Relaxed structures from a DFT study of a vacancy of Al next to a vacancy of N in AlN (P63mc)

They can include metastable forms, forms that only their symmetry keeps from distorting, and reference structures, such as a clean host or a free molecule. Many lattices were held, and may come from another functional. Learned potentials proposed many of the starting structures, and made any amorphous part.

A supercell with the defect (79 Al and 79 N atoms, charge -2), relaxed in r2SCAN:
158
Lattice="-12.4285 0 0 6.2142 -5.3817 9.9579 -1.5536 13.4542 0" pbc="T T T"
Al -12.428 1.794 0.003
Al -9.32 1.793 0.002
Al -6.217 1.802 0
Al -3.105 1.804 0
Al -10.876 4.487 0.004
Al -7.777 4.492 0.005
Al -1.549 4.493 0.005
Al -12.429 7.175 0.03
Al -9.33 7.177 0.003
Al -6.221 7.179 0.001
Al -3.099 7.17 0.005
Al -10.873 9.863 0.001
Al -7.78 9.857 0.015
Al -4.652 9.859 0.002
Al -1.55 9.863 0.002
Al -3.096 12.55 0.004
Al -12.426 12.552 0.005
Al -9.332 12.55 0.017
N -4.66 -0.899 1.843
N -10.873 -0.902 1.907
N -7.778 -0.895 1.912
N -1.543 -0.893 1.905
N -9.325 1.794 1.9
N -6.227 1.8 1.904
N -3.1 1.801 1.904
N 0.002 1.796 1.904
N -10.881 4.477 1.882
N -7.779 4.489 1.905
N -4.667 4.483 1.899
N -1.555 4.488 1.911
N -9.325 7.183 1.882
N -6.218 7.17 1.899
N -3.105 7.166 1.912
N -0.016 7.166 1.925
N -10.867 9.862 1.882
N -7.767 9.853 1.91
N -4.659 9.85 1.906
N -1.561 9.864 1.882
Al -10.875 0.892 2.496
Al -7.774 0.895 2.495
Al -4.662 0.883 2.451
Al -1.551 0.897 2.49
Al -9.337 3.595 2.507
Al -6.225 3.591 2.492
Al -3.112 3.589 2.492
Al 0.008 3.596 2.494
Al -7.788 6.287 2.508
Al -4.667 6.277 2.493
Al -9.332 8.963 2.503
Al -6.214 8.964 2.495
Al -3.094 8.969 2.493
Al -10.877 11.641 2.513
Al -1.551 11.645 2.506
Al -7.757 11.663 2.46
Al -4.668 11.663 2.454
Al -10.879 6.28 2.563
Al -1.55 6.279 2.551
Al 0.001 8.966 2.561
N 1.708 6.179 4.35
N -0.006 9.153 4.349
N -9.3 -1.769 4.405
N -6.203 -1.794 4.376
N -3.107 -1.797 4.373
N -0.027 -1.765 4.4
N -7.76 0.894 4.393
N -4.66 0.894 4.37
N -1.56 0.91 4.39
N 1.546 0.898 4.396
N -9.312 3.546 4.4
N -6.218 3.59 4.389
N -3.119 3.59 4.388
N -0.016 3.608 4.389
N -7.734 6.288 4.4
N -4.658 6.277 4.388
N -3.092 8.946 4.389
N -9.312 8.975 4.396
N -6.205 8.972 4.393
Al -1.567 4.547 4.948
Al -7.756 -0.9 4.976
Al -4.657 -0.901 4.964
Al -1.563 -0.887 4.973
Al 1.551 -0.911 4.977
Al -9.318 1.779 4.985
Al -6.212 1.795 4.968
Al -3.113 1.798 4.969
Al -0.007 1.81 4.979
Al -7.784 4.493 4.975
Al -4.669 4.488 4.976
Al 1.561 4.517 4.981
Al -3.056 7.135 4.951
Al -9.358 7.162 4.979
Al -6.205 7.18 4.985
Al 1.524 9.842 4.98
Al -7.77 9.863 4.973
Al -4.645 9.858 4.97
Al -1.519 9.858 4.98
N -6.207 -3.587 6.88
N -3.101 -3.59 6.875
N -0.009 -3.573 6.89
N 3.119 -3.577 6.893
N -7.757 -0.894 6.881
N -4.658 -0.897 6.871
N -1.562 -0.888 6.877
N 1.552 -0.894 6.886
N -6.212 1.793 6.869
N -3.112 1.796 6.869
N -0.004 1.8 6.88
N 3.111 1.782 6.886
N -7.767 4.481 6.88
N -4.665 4.484 6.873
N -1.56 4.498 6.852
N 1.56 4.468 6.889
N -9.305 7.179 6.89
N -6.203 7.177 6.883
N -3.096 7.163 6.855
N -0.006 7.171 7.225
Al 0.002 8.954 7.45
Al -6.212 -1.797 7.466
Al -3.105 -1.796 7.464
Al -0.005 -1.794 7.466
Al 3.111 -1.796 7.465
Al -7.761 0.895 7.47
Al -4.663 0.898 7.466
Al -1.558 0.903 7.465
Al 1.551 0.899 7.469
Al -6.216 3.585 7.468
Al -3.105 3.595 7.455
Al 0 3.606 7.459
Al 3.105 3.585 7.468
Al -7.768 6.282 7.465
Al -4.652 6.279 7.462
Al -1.536 6.287 7.492
Al 1.542 6.287 7.451
Al -6.21 8.969 7.467
Al -3.091 8.961 7.457
Al 3.102 8.964 7.466
N -3.11 3.58 9.35
N -4.659 -4.485 9.371
N -1.557 -4.491 9.366
N 4.666 -4.483 9.375
N 1.554 -4.425 9.396
N -6.215 -1.793 9.367
N -3.109 -1.794 9.363
N -0.012 -1.779 9.372
N 3.114 -1.777 9.373
N -4.667 0.896 9.362
N -1.559 0.9 9.363
N 1.552 0.9 9.373
N 4.667 0.897 9.369
N -6.212 3.579 9.364
N -0.007 3.589 9.366
N 3.114 3.571 9.369
N -1.607 6.247 9.409
N 1.606 6.248 9.395
N -7.753 6.276 9.367
N -4.666 6.278 9.361
Al 0.004 7.176 9.801
Al 1.55 -0.896 9.956
